Relaxed structures: amorphous Si0.9Ge0.1O2 on GaN

The learned potential PET-MAD made the insulator by melting and quenching. DFT then relaxed each cell, the stacks only partly.

A periodic stack with two interfaces, and hydrogen caps where the channel is cut (Ga120Ge4H18N120O89Si36), relaxed in r2SCAN:
387
Lattice="9.5674 5.5237 0 -9.5674 5.5237 0 0 0 47.0638" pbc="T T T"
Ga 1.658 2.795 0.143
Ga -0.058 5.638 0.106
Ga 0.04 0.044 0.182
Ga -1.579 2.83 0.19
Ga 3.218 5.59 0.234
N -3.151 7.437 0.467
N 3.287 1.901 0.617
N -4.754 4.592 0.625
N -7.888 4.668 0.575
N 1.591 4.683 0.617
N 4.83 4.668 0.573
N 3.254 7.427 0.601
N -3.154 1.854 0.667
N 0.049 1.887 0.749
N 8 4.632 0.661
N -1.59 4.663 0.747
N 0.08 7.486 0.693
Ga -3.179 7.378 2.495
Ga -7.948 4.609 2.562
Ga -4.779 4.596 2.551
Ga -1.606 4.615 2.643
Ga 1.582 4.612 2.623
Ga 4.812 4.596 2.575
Ga -6.346 7.36 2.567
Ga 0.005 7.4 2.597
Ga 3.2 7.399 2.585
Ga 6.371 7.361 2.589
Ga -1.599 10.123 2.58
Ga 0 1.844 2.659
N 0 0 3.237
N -4.784 2.762 3.237
N -1.595 2.762 3.237
N 1.595 2.762 3.237
N 4.784 2.762 3.237
N -6.378 5.524 3.237
N -3.189 5.524 3.237
N 0 5.524 3.237
N 3.189 5.524 3.237
N 6.378 5.524 3.237
N -1.595 8.286 3.237
N 1.595 8.286 3.237
Ga 0 0 5.194
Ga -4.784 2.762 5.194
Ga -1.595 2.762 5.194
Ga 1.595 2.762 5.194
Ga 4.784 2.762 5.194
Ga -6.378 5.524 5.194
Ga -3.189 5.524 5.194
Ga 0 5.524 5.194
Ga 3.189 5.524 5.194
Ga 6.378 5.524 5.194
Ga -1.595 8.286 5.194
Ga 1.595 8.286 5.194
N -3.189 1.841 5.835
N 0 1.841 5.835
N 3.189 1.841 5.835
N -7.973 4.603 5.835
N -4.784 4.603 5.835
N -1.595 4.603 5.835
N 1.595 4.603 5.835
N 4.784 4.603 5.835
N 7.973 4.603 5.835
N -3.189 7.365 5.835
N 0 7.365 5.835
N 3.189 7.365 5.835
Ga -3.189 1.841 7.792
Ga 0 1.841 7.792
Ga 3.189 1.841 7.792
Ga -7.973 4.603 7.792
Ga -4.784 4.603 7.792
Ga -1.595 4.603 7.792
Ga 1.595 4.603 7.792
Ga 4.784 4.603 7.792
Ga 7.973 4.603 7.792
Ga -3.189 7.365 7.792
Ga 0 7.365 7.792
Ga 3.189 7.365 7.792
N 0 0 8.432
N -4.784 2.762 8.432
N -1.595 2.762 8.432
N 1.595 2.762 8.432
N 4.784 2.762 8.432
N -6.378 5.524 8.432
N -3.189 5.524 8.432
N 0 5.524 8.432
N 3.189 5.524 8.432
N 6.378 5.524 8.432
N -1.595 8.286 8.432
N 1.595 8.286 8.432
Ga 0 0 10.389
Ga -4.784 2.762 10.389
Ga -1.595 2.762 10.389
Ga 1.595 2.762 10.389
Ga 4.784 2.762 10.389
Ga -6.378 5.524 10.389
Ga -3.189 5.524 10.389
Ga 0 5.524 10.389
Ga 3.189 5.524 10.389
Ga 6.378 5.524 10.389
Ga -1.595 8.286 10.389
Ga 1.595 8.286 10.389
N -3.189 1.841 11.029
N 0 1.841 11.029
N 3.189 1.841 11.029
N -7.973 4.603 11.029
N -4.784 4.603 11.029
N -1.595 4.603 11.029
N 1.595 4.603 11.029
N 4.784 4.603 11.029
N 7.973 4.603 11.029
N -3.189 7.365 11.029
N 0 7.365 11.029
N 3.189 7.365 11.029
H -3.189 1.841 12.049
H 0 1.841 12.049
H 3.189 1.841 12.049
H -7.973 4.603 12.049
H -1.595 4.603 12.049
H 4.784 4.603 12.049
H -3.189 7.365 12.049
H 0 7.365 12.049
H 3.189 7.365 12.049
H -3.189 1.841 16.009
H 0 1.841 16.009
H 3.189 1.841 16.009
H -7.973 4.603 16.009
H -1.595 4.603 16.009
H 4.784 4.603 16.009
H -3.189 7.365 16.009
H 0 7.365 16.009
H 3.189 7.365 16.009
N -3.189 1.841 17.029
N 0 1.841 17.029
N 3.189 1.841 17.029
N -7.973 4.603 17.029
N -4.784 4.603 17.029
N -1.595 4.603 17.029
N 1.595 4.603 17.029
N 4.784 4.603 17.029
N 7.973 4.603 17.029
N -3.189 7.365 17.029
N 0 7.365 17.029
N 3.189 7.365 17.029
Ga 0 0 17.669
Ga -4.784 2.762 17.669
Ga -1.595 2.762 17.669
Ga 1.595 2.762 17.669
Ga 4.784 2.762 17.669
Ga -6.378 5.524 17.669
Ga -3.189 5.524 17.669
Ga 0 5.524 17.669
Ga 3.189 5.524 17.669
Ga 6.378 5.524 17.669
Ga -1.595 8.286 17.669
Ga 1.595 8.286 17.669
N 0 0 19.626
N -4.784 2.762 19.626
N -1.595 2.762 19.626
N 1.595 2.762 19.626
N 4.784 2.762 19.626
N -6.378 5.524 19.626
N -3.189 5.524 19.626
N 0 5.524 19.626
N 3.189 5.524 19.626
N 6.378 5.524 19.626
N -1.595 8.286 19.626
N 1.595 8.286 19.626
Ga -3.189 1.841 20.266
Ga 0 1.841 20.266
Ga 3.189 1.841 20.266
Ga -7.973 4.603 20.266
Ga -4.784 4.603 20.266
Ga -1.595 4.603 20.266
Ga 1.595 4.603 20.266
Ga 4.784 4.603 20.266
Ga 7.973 4.603 20.266
Ga -3.189 7.365 20.266
Ga 0 7.365 20.266
Ga 3.189 7.365 20.266
N -3.189 1.841 22.223
N 0 1.841 22.223
N 3.189 1.841 22.223
N -7.973 4.603 22.223
N -4.784 4.603 22.223
N -1.595 4.603 22.223
N 1.595 4.603 22.223
N 4.784 4.603 22.223
N 7.973 4.603 22.223
N -3.189 7.365 22.223
N 0 7.365 22.223
N 3.189 7.365 22.223
Ga 0 0 22.863
Ga -4.784 2.762 22.863
Ga -1.595 2.762 22.863
Ga 1.595 2.762 22.863
Ga 4.784 2.762 22.863
Ga -6.378 5.524 22.863
Ga -3.189 5.524 22.863
Ga 0 5.524 22.863
Ga 3.189 5.524 22.863
Ga 6.378 5.524 22.863
Ga -1.595 8.286 22.863
Ga 1.595 8.286 22.863
N 0 0 24.82
N -4.784 2.762 24.82
N -1.595 2.762 24.82
N 1.595 2.762 24.82
N 4.784 2.762 24.82
N -6.378 5.524 24.82
N -3.189 5.524 24.82
N 0 5.524 24.82
N 3.189 5.524 24.82
N 6.378 5.524 24.82
N -1.595 8.286 24.82
N 1.595 8.286 24.82
Ga 0.012 1.83 25.429
Ga -1.603 4.615 25.41
Ga 6.352 7.357 25.441
Ga -1.596 10.12 25.433
Ga -7.977 4.604 25.472
Ga -4.784 4.585 25.497
Ga 1.59 4.6 25.454
Ga 4.763 4.585 25.505
Ga -6.367 7.362 25.495
Ga -0.01 7.366 25.495
Ga 3.194 7.358 25.49
Ga -3.205 7.363 25.551
N -1.646 4.563 27.346
N -1.646 10.085 27.31
N -0.03 1.815 27.386
N -4.817 4.508 27.437
N 1.521 4.557 27.402
N -6.4 7.323 27.433
N 3.161 7.304 27.441
N 6.325 7.34 27.397
N 1.537 10.106 27.412
N 4.673 4.55 27.48
N -0.056 7.3 27.497
N -3.259 7.307 27.577
Ga -1.641 2.712 27.768
Ga 1.574 2.687 28.029
Ga -0.087 5.435 27.998
Ga -6.415 5.466 28.044
Ga 6.318 5.477 27.984
Ga 9.493 5.483 28.039
Ga 1.56 8.272 28.041
Ga -3.253 5.415 28.125
Ga 3.081 5.478 28.066
Ga -1.65 8.302 28.129
Ga 4.744 8.219 28.202
Ga 4.69 2.727 28.294
O 6.465 5.36 29.744
O 1.511 2.853 29.837
O -2.941 4.699 29.797
O -6.152 5.463 29.79
O 9.144 5.64 29.796
O 1.903 8.374 29.814
O 4.871 7.715 29.943
O -1.534 8.719 29.884
O -0.356 4.713 29.951
O 2.178 5.448 30.011
O 4.339 2.927 30.07
Si 7.864 4.78 30.306
Si 1.141 4.205 30.562
Si -1.807 4.599 30.911
Ge 2.04 7.083 30.909
Si -6.041 5.254 31.354
Si 4.68 7.975 31.524
O 0.54 6.795 31.638
Si 4.342 2.607 31.653
O -1.757 3.256 31.823
O -5.089 4.025 31.789
O 7.685 4.933 31.892
O -1.81 5.825 31.924
O -7.5 4.988 32.015
O -5.335 6.559 31.987
O 3.349 7.135 32.008
O 0.89 4.058 32.141
O -3.87 8.693 32.282
O 3.185 3.285 32.605
Si -0.688 6.723 32.65
O 5.79 7.506 32.608
Si -2.502 9.281 32.781
O -1.378 8.126 32.871
Si -2.508 2.772 33.225
Si 1.703 3.124 33.238
O 1.193 1.59 33.263
Si -8.137 5.503 33.402
O 0.111 10.17 33.724
O -2.814 4.106 34.103
O -0.135 6.182 34.065
O -1.733 1.774 34.25
O 7.06 4.298 34.296
O -7.117 5.212 34.604
O 1.418 3.739 34.722
Si -0.977 9.722 34.85
Si -3.161 4.895 35.483
O -4.774 5.117 35.487
Si -0.532 6.741 35.539
O -0.727 8.333 35.575
O -2.09 6.139 35.706
Si -1.342 1.289 35.761
Si -6.279 4.572 35.805
O 8.693 5.3 35.981
O 2.996 8.462 35.958
O 0.017 2.036 36.188
Si 0.828 3.415 36.212
O 0.88 6.704 36.42
O -3.014 3.979 36.803
O -0.31 4.432 36.828
O 6.984 6.893 36.793
Si 2.173 7.499 37.038
O 2.076 3.327 37.225
O -6.842 5.207 37.192
O 3.066 6.377 37.784
Ge -1.709 4.176 37.916
O 1.832 8.479 38.282
Si -7.692 4.563 38.407
Si 6.899 6.828 38.413
O 0.309 10.465 38.414
O -1.982 5.707 38.717
Si 2.276 3.563 38.811
O -1.91 2.702 38.877
O 5.357 6.656 38.857
O 3.707 4.303 39.065
O 7.549 5.515 39.109
Si 3.932 5.935 39.088
O -1.456 8.375 39.063
O 0.992 4.475 39.287
Si -0.9 9.901 39.333
O 2.166 2.171 39.607
O -6.996 5.059 39.774
Si -1.686 6.919 39.778
O -0.314 6.439 40.514
O 3.505 6.296 40.619
Si -7.05 6.458 40.592
Si 0.275 4.942 40.655
O -2.928 7.021 40.825
O -0.346 9.84 40.852
O -0.928 3.904 41.076
O -5.556 6.729 41.122
O 1.267 0.766 41.648
O 1.402 4.864 41.801
Si -4.184 7.215 41.825
Si 0.315 10.564 42.122
Si 3.664 6.44 42.223
O 5.318 3.259 42.326
Si -1.302 3.7 42.637
O 5.1 7.032 42.585
O 2.548 7.428 42.76
O 1.279 9.645 43.012
O -2.531 2.834 43.079
O 8.58 5.387 43.075
O 2.881 2.778 43.205
O 0.096 2.879 43.208
O 3.604 5.082 43.21
O -4.104 6.468 43.24
Ge 1.684 4.025 43.294
O -1.29 5.175 43.255
O -4.864 4.034 43.365
O 0.084 7.361 43.415
Si 4.294 3.582 43.546
Si -4.066 2.652 43.66
Si 1.464 8.188 43.666
Si -0.311 6.03 44.203
Si -4.621 5.352 44.301
O 1.062 5.128 44.508
Si 8.201 4.972 44.612
Ge 0.017 2.125 44.869
O 4.738 3.371 45.064
O 6.832 5.596 45.151
O -5.931 5.766 45.16
O 5.171 7.784 45.19
O 1.891 8.235 45.206
O -1.127 9.025 45.188
O -0.094 0.381 45.322
O -3.38 5.07 45.282
O 1.572 2.606 45.39
O -1.335 2.965 45.456
O -0.911 6.287 45.657
Ga -4.678 2.782 46.924
Ga 4.813 2.852 46.857
Ga -6.269 5.584 46.948
Ga -1.479 8.316 46.882
Ga -3.14 5.534 47.002
Ga 6.458 5.593 46.964
Ga 1.649 8.341 46.996

A periodic stack with two interfaces, and hydrogen caps where the channel is cut (Ga120Ge4H18N120O89Si36), relaxed in r2SCAN:
387
Lattice="9.5674 5.5237 0 -9.5674 5.5237 0 0 0 47.3111" pbc="T T T"
Ga 0.042 0.033 0.013
Ga -1.576 2.776 0.125
Ga -6.363 5.546 0.12
Ga 0.036 5.53 0.075
Ga -3.255 5.524 0.184
N -1.569 10.073 0.488
N 3.24 1.889 0.574
N 1.634 4.632 0.632
N 4.85 4.645 0.63
N 0.059 7.387 0.587
N 3.204 7.396 0.601
N -3.154 1.82 0.718
N 0.037 1.87 0.676
N -7.94 4.631 0.712
N -4.808 4.572 0.684
N -1.597 4.658 0.676
N -3.187 7.362 0.691
Ga -1.601 10.12 2.519
Ga 0.009 1.843 2.606
Ga 3.199 1.857 2.571
Ga -4.792 4.588 2.63
Ga -1.593 4.608 2.628
Ga 1.606 4.608 2.588
Ga 4.8 4.615 2.567
Ga -3.188 7.377 2.615
Ga 0.01 7.377 2.566
Ga 3.188 7.372 2.56
Ga 6.377 7.352 2.612
Ga 1.595 10.124 2.622
N 0 0 3.237
N -4.784 2.762 3.237
N -1.595 2.762 3.237
N 1.595 2.762 3.237
N 4.784 2.762 3.237
N -6.378 5.524 3.237
N -3.189 5.524 3.237
N 0 5.524 3.237
N 3.189 5.524 3.237
N 6.378 5.524 3.237
N -1.595 8.286 3.237
N 1.595 8.286 3.237
Ga 0 0 5.194
Ga -4.784 2.762 5.194
Ga -1.595 2.762 5.194
Ga 1.595 2.762 5.194
Ga 4.784 2.762 5.194
Ga -6.378 5.524 5.194
Ga -3.189 5.524 5.194
Ga 0 5.524 5.194
Ga 3.189 5.524 5.194
Ga 6.378 5.524 5.194
Ga -1.595 8.286 5.194
Ga 1.595 8.286 5.194
N -3.189 1.841 5.835
N 0 1.841 5.835
N 3.189 1.841 5.835
N -7.973 4.603 5.835
N -4.784 4.603 5.835
N -1.595 4.603 5.835
N 1.595 4.603 5.835
N 4.784 4.603 5.835
N 7.973 4.603 5.835
N -3.189 7.365 5.835
N 0 7.365 5.835
N 3.189 7.365 5.835
Ga -3.189 1.841 7.792
Ga 0 1.841 7.792
Ga 3.189 1.841 7.792
Ga -7.973 4.603 7.792
Ga -4.784 4.603 7.792
Ga -1.595 4.603 7.792
Ga 1.595 4.603 7.792
Ga 4.784 4.603 7.792
Ga 7.973 4.603 7.792
Ga -3.189 7.365 7.792
Ga 0 7.365 7.792
Ga 3.189 7.365 7.792
N 0 0 8.432
N -4.784 2.762 8.432
N -1.595 2.762 8.432
N 1.595 2.762 8.432
N 4.784 2.762 8.432
N -6.378 5.524 8.432
N -3.189 5.524 8.432
N 0 5.524 8.432
N 3.189 5.524 8.432
N 6.378 5.524 8.432
N -1.595 8.286 8.432
N 1.595 8.286 8.432
Ga 0 0 10.389
Ga -4.784 2.762 10.389
Ga -1.595 2.762 10.389
Ga 1.595 2.762 10.389
Ga 4.784 2.762 10.389
Ga -6.378 5.524 10.389
Ga -3.189 5.524 10.389
Ga 0 5.524 10.389
Ga 3.189 5.524 10.389
Ga 6.378 5.524 10.389
Ga -1.595 8.286 10.389
Ga 1.595 8.286 10.389
N -3.189 1.841 11.029
N 0 1.841 11.029
N 3.189 1.841 11.029
N -7.973 4.603 11.029
N -4.784 4.603 11.029
N -1.595 4.603 11.029
N 1.595 4.603 11.029
N 4.784 4.603 11.029
N 7.973 4.603 11.029
N -3.189 7.365 11.029
N 0 7.365 11.029
N 3.189 7.365 11.029
H -3.189 1.841 12.049
H 0 1.841 12.049
H 3.189 1.841 12.049
H -7.973 4.603 12.049
H -1.595 4.603 12.049
H 4.784 4.603 12.049
H -3.189 7.365 12.049
H 0 7.365 12.049
H 3.189 7.365 12.049
H -3.189 1.841 16.009
H 0 1.841 16.009
H 3.189 1.841 16.009
H -7.973 4.603 16.009
H -1.595 4.603 16.009
H 4.784 4.603 16.009
H -3.189 7.365 16.009
H 0 7.365 16.009
H 3.189 7.365 16.009
N -3.189 1.841 17.029
N 0 1.841 17.029
N 3.189 1.841 17.029
N -7.973 4.603 17.029
N -4.784 4.603 17.029
N -1.595 4.603 17.029
N 1.595 4.603 17.029
N 4.784 4.603 17.029
N 7.973 4.603 17.029
N -3.189 7.365 17.029
N 0 7.365 17.029
N 3.189 7.365 17.029
Ga 0 0 17.669
Ga -4.784 2.762 17.669
Ga -1.595 2.762 17.669
Ga 1.595 2.762 17.669
Ga 4.784 2.762 17.669
Ga -6.378 5.524 17.669
Ga -3.189 5.524 17.669
Ga 0 5.524 17.669
Ga 3.189 5.524 17.669
Ga 6.378 5.524 17.669
Ga -1.595 8.286 17.669
Ga 1.595 8.286 17.669
N 0 0 19.626
N -4.784 2.762 19.626
N -1.595 2.762 19.626
N 1.595 2.762 19.626
N 4.784 2.762 19.626
N -6.378 5.524 19.626
N -3.189 5.524 19.626
N 0 5.524 19.626
N 3.189 5.524 19.626
N 6.378 5.524 19.626
N -1.595 8.286 19.626
N 1.595 8.286 19.626
Ga -3.189 1.841 20.266
Ga 0 1.841 20.266
Ga 3.189 1.841 20.266
Ga -7.973 4.603 20.266
Ga -4.784 4.603 20.266
Ga -1.595 4.603 20.266
Ga 1.595 4.603 20.266
Ga 4.784 4.603 20.266
Ga 7.973 4.603 20.266
Ga -3.189 7.365 20.266
Ga 0 7.365 20.266
Ga 3.189 7.365 20.266
N -3.189 1.841 22.223
N 0 1.841 22.223
N 3.189 1.841 22.223
N -7.973 4.603 22.223
N -4.784 4.603 22.223
N -1.595 4.603 22.223
N 1.595 4.603 22.223
N 4.784 4.603 22.223
N 7.973 4.603 22.223
N -3.189 7.365 22.223
N 0 7.365 22.223
N 3.189 7.365 22.223
Ga 0 0 22.863
Ga -4.784 2.762 22.863
Ga -1.595 2.762 22.863
Ga 1.595 2.762 22.863
Ga 4.784 2.762 22.863
Ga -6.378 5.524 22.863
Ga -3.189 5.524 22.863
Ga 0 5.524 22.863
Ga 3.189 5.524 22.863
Ga 6.378 5.524 22.863
Ga -1.595 8.286 22.863
Ga 1.595 8.286 22.863
N 0 0 24.82
N -4.784 2.762 24.82
N -1.595 2.762 24.82
N 1.595 2.762 24.82
N 4.784 2.762 24.82
N -6.378 5.524 24.82
N -3.189 5.524 24.82
N 0 5.524 24.82
N 3.189 5.524 24.82
N 6.378 5.524 24.82
N -1.595 8.286 24.82
N 1.595 8.286 24.82
Ga -4.788 4.595 25.449
Ga 7.983 4.614 25.388
Ga -3.204 7.374 25.428
Ga -3.178 1.837 25.533
Ga -0.014 1.849 25.471
Ga 3.18 1.848 25.472
Ga -1.602 4.603 25.473
Ga 1.588 4.589 25.503
Ga 4.778 4.597 25.473
Ga -0.008 7.368 25.487
Ga 3.187 7.354 25.47
Ga 1.591 10.122 25.452
N 8.023 4.636 27.273
N -3.239 7.404 27.331
N 3.134 1.831 27.395
N -0.094 1.86 27.381
N -4.795 4.543 27.374
N -1.641 4.639 27.44
N 4.76 4.593 27.414
N 3.145 7.303 27.416
N 1.58 10.076 27.388
N 1.525 4.562 27.498
N 6.384 7.32 27.605
N -0.064 7.378 27.56
Ga 0.004 0.013 27.996
Ga 6.414 5.377 28.001
Ga -6.374 5.508 27.975
Ga -3.267 5.564 27.982
Ga 1.605 8.267 28.041
Ga -1.725 8.39 27.967
Ga 1.518 2.665 28.138
Ga -0.055 5.501 28.067
Ga 3.163 5.466 28.106
Ga -4.831 8.257 28.119
Ga 4.73 8.252 28.088
Ga -1.592 2.826 28.23
O -2.788 9.382 29.365
O -3.789 6.161 29.593
O -6.642 5.415 29.712
O 0.891 2.406 29.834
O 4.161 2.874 29.835
O 9.456 5.484 29.792
O 3.071 5.264 29.919
O 4.357 8.227 29.862
O -1.699 3.535 29.973
O 1.723 7.733 30.041
O -0.232 5.701 30.333
O -0.857 8.248 30.541
Si 0.414 1.162 30.763
Si 3.485 3.958 30.787
Si 0.332 7.205 30.834
Si -2.319 8.981 30.88
Si 3.237 8.093 30.975
Si -1.35 4.541 31.16
Si -3.782 6.385 31.171
Si -6.615 5.457 31.294
O -3.237 7.867 31.576
O -0.904 1.488 31.692
O 2.322 3.26 31.744
O -2.612 5.386 31.703
O -6.696 3.904 31.785
O 7.29 4.76 31.773
O -7.984 6.167 31.784
O -5.222 6.102 31.854
O 3.72 7.066 32.126
O 4.293 4.419 32.183
O 0.869 7.217 32.323
O -0.763 4.06 32.622
Si 7.647 6.121 32.563
O 6.277 6.929 32.935
Si 2.997 3.9 33.088
Si 4.728 7.057 33.409
O 1.877 5.014 33.497
Si 1.041 6.383 33.692
O 8.437 5.639 33.873
Si -1.028 4.616 34.157
O -0.48 6.136 34.159
O 3.346 2.927 34.33
O 4.419 8.412 34.277
O 4.339 5.843 34.449
O -2.564 4.597 34.633
O 1.853 7.149 34.833
O -4.631 6.476 34.936
O -0.145 3.876 35.315
Si 8.642 5.146 35.366
Si -5.207 7.893 35.473
O 5.622 3.373 35.628
O -0.274 9.15 35.616
O -7.105 4.182 35.713
Ge 3.093 6.158 35.656
Si 3.816 8.815 35.744
Ge -3.621 5.351 35.79
O 0.378 0.307 36.077
O 7.244 5.374 36.132
O 2.359 4.69 36.165
Si 1.01 9.865 36.395
Si 0.917 3.99 36.522
O -4.611 4.126 36.502
O 3.583 7.486 36.669
Si 6.138 4.395 36.758
O 3.742 2.179 36.978
O 1.212 2.483 36.99
O -2.932 6.082 37.2
O 4.847 5.263 37.251
O 0.534 4.819 37.874
Si 2.445 2.133 37.972
O -2.773 9.182 38.041
O 1.062 9.599 37.997
O -7.184 6.22 38.701
Si -3.146 5.913 38.802
Ge 4.475 5.779 38.897
O 2.355 3.311 39.115
O 2.75 5.884 39.117
O 5.182 7.362 39.081
Si -7.568 4.709 39.167
Si 1.568 4.758 39.153
O -6.289 3.742 39.27
O -3.854 4.529 39.255
O -1.645 5.881 39.38
O -3.904 7.249 39.404
Si -3.362 8.802 39.502
Si -4.802 3.292 39.703
O 5.111 4.446 39.869
O 0.638 5.071 40.441
O -2.199 8.846 40.617
O 1.286 10.273 40.631
Si -0.915 5.449 40.737
O -4.731 3.044 41.296
O -1.648 4.107 41.333
O -1.065 6.719 41.745
Si -1.603 8.24 41.992
Si 1.233 9.587 42.106
O 2.383 8.451 42.226
O -0.27 9.07 42.398
Si 3.959 8.354 42.629
Si -1.637 3.676 42.89
O -2.759 8.355 43.14
O 4.122 6.846 43.236
O -0.096 3.337 43.271
O -7.939 5.08 43.324
O -2.666 2.51 43.367
O 4.479 4.145 43.453
O -5.135 4.177 43.5
O 2.017 5.153 43.53
O -2.014 5.126 43.582
O -4.803 6.874 43.736
Si 3.592 5.453 43.951
Si -4.174 8.416 43.979
Ge 0.93 4.117 44.419
Si -4.868 5.432 44.466
Si -7.854 4.831 44.916
Si -2.921 2.093 44.965
Si -1.789 5.803 44.998
O 6.672 6.044 45.379
O -4.303 2.756 45.533
O 1.759 3.065 45.479
O -0.246 5.181 45.465
O -6.251 5.414 45.451
O -3.46 5.456 45.517
O 3.582 5.641 45.533
O -1.595 7.273 45.548
O 1.697 8.831 45.451
O -1.662 2.883 45.639
O -8.918 5.778 45.627
O -4.049 8.568 45.576
Ga 6.418 5.563 47.147
Ga -1.603 8.179 47.207
Ga 1.643 8.356 47.247
Ga 1.605 2.783 47.274
Ga 4.864 2.833 47.266
Ga 3.255 5.546 47.292
Ga 4.844 8.245 47.299
